Relaxed crystal structures

ScTiNi2Be18Si4 (I4/mcm), relaxed in r2SCAN:
{"group": "I4/mcm", "cell": {"a": 10.691, "c": 8.813}, "sites": [["Ti", "4c", 0, 0, 0], ["Sc", "4b", 0, 0.5, 0.25], ["Ni", "8h", 0.1165, 0.6165, 0], ["Be", "8h", 0.3876, 0.8876, 0], ["Si", "16l", 0.1749, 0.6749, 0.2404], ["Be", "16k", 0.1765, 0.1705, 0], ["Be", "16i", 0.1004, 0.1004, 0.25], ["Be", "32m", 0.0044, 0.2428, 0.1201]]}

Mg2Be9Si2 (I4/mcm), relaxed in r2SCAN:
{"group": "I4/mcm", "cell": {"a": 11.155, "c": 8.897}, "sites": [["Mg", "4d", 0, 0.5, 0], ["Mg", "4a", 0, 0, 0.25], ["Mg", "8h", 0.1791, 0.6791, 0], ["Be", "8h", 0.3387, 0.8387, 0], ["Si", "16i", 0.1746, 0.1746, 0.25], ["Be", "16l", 0.4014, 0.9014, 0.2385], ["Be", "16k", 0.1073, 0.1086, 0], ["Be", "32m", 0.0066, 0.2495, 0.1265]]}

ScTiCo2Be18Si4 (I4/mcm), relaxed in PBEsol:
{"group": "I4/mcm", "cell": {"a": 10.628, "c": 8.813}, "sites": [["Ti", "4c", 0, 0, 0], ["Sc", "4b", 0, 0.5, 0.25], ["Co", "8h", 0.1135, 0.6135, 0], ["Be", "8h", 0.3904, 0.8904, 0], ["Si", "16l", 0.1741, 0.6741, 0.235], ["Be", "16k", 0.1796, 0.1673, 0], ["Be", "16i", 0.1011, 0.1011, 0.25], ["Be", "32m", 0.0056, 0.2429, 0.1195]]}
